Relaxed structures: C2/c Nb2O5(100) on Fm-3m Rb2S(111)

2 cells of Nb2O5(100) on 2 of Rb2S(111), with [001] along [10-1]; the film is strained by −1.6% and −2.9% in the plane and +1.8% along its normal. The learned potential PET-MAD placed the film on the substrate, for up to three pairs of terminations. DFT then relaxed up to 6 Å on each side of the interface, with the rest of the substrate held and the rest of the film rigid, and the same atoms of each slab alone.

The interface (24 Nb, 60 O, 20 Rb and 10 S atoms), relaxed in r2SCAN+rVV10:
114
Lattice="5.4566 0 0 0 9.4512 0 0 0 56" pbc="T T F"
Rb 2.728 1.582 7.547
Rb 0 6.307 7.547
S 0.002 3.163 8.712
S 2.73 7.889 8.712
Rb 0.002 0.004 9.87
Rb 2.73 4.73 9.87
Rb 0 3.15 12.093
Rb 2.728 7.876 12.093
S 0 0 13.206
S 2.728 4.726 13.206
Rb 2.728 1.575 14.32
Rb 0 6.301 14.32
Rb 0 0 16.548
Rb 2.728 4.726 16.548
S 2.728 1.575 17.662
S 0 6.301 17.662
Rb 0 3.15 18.776
Rb 2.728 7.876 18.776
Rb 2.728 1.575 21.003
Rb 0 6.301 21.003
S 0 3.15 22.117
S 2.728 7.876 22.117
Rb 2.731 4.731 23.287
Rb 0.004 9.44 23.281
Rb 0.013 3.141 25.53
Rb 2.749 7.857 25.588
S 2.746 4.705 26.621
S 0.023 9.432 26.591
Rb 2.756 1.639 27.906
Rb 0.035 6.224 28.006
O 4.184 2.06 30.539
O 1.478 1.795 30.579
O 1.555 6.495 30.561
O 4.306 7.003 30.604
O 4.596 4.51 31.125
Nb 0.316 3.004 31.409
Nb 3.033 5.648 31.394
O 1.918 8.875 31.39
Nb 3.075 0.928 31.541
Nb 0.32 7.773 31.513
O 1.867 4.145 31.615
O 4.649 9.289 31.799
O 0.099 2.444 33.185
O 2.969 6.225 33.182
O 2.848 1.604 33.27
O 0.238 7.085 33.253
O 3.735 4.053 34.597
O 1.017 4.619 34.567
O 3.724 8.762 34.561
O 0.994 9.358 34.568
Nb 2.492 0.845 35.003
Nb 5.231 3.098 34.972
Nb 2.504 5.583 34.955
Nb 5.226 7.829 34.981
O 4.323 1.607 35.822
O 1.58 2.331 35.831
O 4.323 6.344 35.824
O 1.599 7.056 35.821
O 5.326 3.975 36.91
O 2.593 4.694 36.909
O 5.326 8.701 36.91
O 2.593 9.42 36.909
Nb 4.427 0.74 37.768
Nb 1.69 3.225 37.776
Nb 4.427 5.465 37.768
Nb 1.69 7.951 37.776
O 0.459 1.675 38.162
O 3.179 2.261 38.153
O 0.459 6.4 38.162
O 3.179 6.986 38.153
O 4.009 0.055 39.506
O 1.266 3.893 39.509
O 4.009 4.781 39.506
O 1.266 8.619 39.509
O 4.804 2.269 40.849
O 4.804 6.995 40.849
O 2.079 1.679 40.86
O 2.079 6.404 40.86
Nb 3.57 0.721 41.237
Nb 0.833 3.204 41.242
Nb 3.57 5.447 41.237
Nb 0.833 7.93 41.242
O 2.67 3.974 42.102
O 5.395 4.693 42.102
O 2.67 8.699 42.102
O 5.395 9.418 42.102
O 3.694 1.613 43.184
O 0.961 2.331 43.183
O 3.694 6.338 43.184
O 0.961 7.057 43.183
Nb 0.064 0.847 44.042
Nb 2.795 3.096 44.035
Nb 0.064 5.573 44.042
Nb 2.795 7.821 44.035
O 4.279 4.041 44.444
O 1.55 4.627 44.439
O 4.279 8.766 44.444
O 1.55 9.353 44.439
O 5.1 1.538 45.778
O 2.368 2.406 45.771
O 5.1 6.263 45.778
O 2.368 7.132 45.771
Nb 2.25 3.016 47.549
O 0.632 4.116 47.519
O 3.37 4.529 47.518
Nb 2.25 7.741 47.549
O 0.632 8.841 47.519
O 3.37 9.255 47.518
Nb 4.987 0.947 47.563
Nb 4.987 5.672 47.563
O 1.014 1.771 48.427
O 3.732 2.146 48.427
O 1.014 6.496 48.427
O 3.732 6.872 48.427

The strained slab of C2/c Nb2O5(100) alone (24 Nb and 60 O atoms), relaxed in r2SCAN+rVV10:
84
Lattice="5.4566 0 0 0 9.4512 0 0 0 32" pbc="T T F"
O 1.491 1.812 7.096
O 4.213 2.17 7.111
O 1.539 6.442 7.124
O 4.259 6.981 7.123
O 4.634 4.546 7.87
O 1.886 8.887 7.857
Nb 3.115 0.933 7.973
Nb 0.38 3.005 7.966
Nb 3.099 5.662 7.968
Nb 0.366 7.723 7.952
O 1.904 4.148 8.176
O 4.631 9.273 8.177
O 0.179 2.391 9.748
O 0.262 7.119 9.743
O 2.903 1.55 9.752
O 2.993 6.28 9.754
O 3.752 4.041 11.088
O 1.027 4.628 11.077
O 3.757 8.766 11.079
O 1.023 9.351 11.088
Nb 2.516 0.852 11.479
Nb 5.247 3.092 11.474
Nb 2.519 5.579 11.471
Nb 5.249 7.816 11.463
O 4.34 1.609 12.335
O 1.608 2.33 12.337
O 4.347 6.337 12.335
O 1.614 7.052 12.337
O 5.352 3.972 13.417
O 2.62 4.691 13.415
O 5.352 8.698 13.417
O 2.62 9.417 13.415
Nb 4.453 0.737 14.274
Nb 1.716 3.222 14.282
Nb 4.453 5.462 14.274
Nb 1.716 7.948 14.282
O 0.486 1.671 14.669
O 3.205 2.258 14.659
O 0.486 6.397 14.669
O 3.205 6.983 14.659
O 4.035 0.052 16.012
O 1.293 3.89 16.016
O 4.035 4.778 16.012
O 1.293 8.616 16.016
O 2.106 1.675 17.367
O 4.83 2.266 17.355
O 2.106 6.401 17.367
O 4.83 6.992 17.355
Nb 3.597 0.718 17.744
Nb 0.859 3.201 17.749
Nb 3.597 5.443 17.744
Nb 0.859 7.927 17.749
O 2.697 3.971 18.609
O 5.421 4.69 18.609
O 2.697 8.696 18.609
O 5.421 9.415 18.609
O 3.72 1.61 19.691
O 0.988 2.328 19.689
O 3.72 6.335 19.691
O 0.988 7.054 19.689
Nb 0.09 0.844 20.548
Nb 2.822 3.093 20.541
Nb 0.09 5.57 20.548
Nb 2.822 7.818 20.541
O 1.576 4.624 20.945
O 1.576 9.35 20.945
O 4.306 4.037 20.95
O 4.306 8.763 20.95
O 5.126 1.535 22.285
O 2.395 2.403 22.277
O 5.126 6.26 22.285
O 2.395 7.129 22.277
O 0.659 4.113 24.025
O 3.397 4.526 24.024
O 0.659 8.838 24.025
O 3.397 9.251 24.024
Nb 5.013 0.944 24.07
Nb 2.276 3.013 24.055
Nb 5.013 5.669 24.07
Nb 2.276 7.738 24.055
O 1.041 1.768 24.934
O 3.759 2.143 24.933
O 1.041 6.493 24.934
O 3.759 6.869 24.933
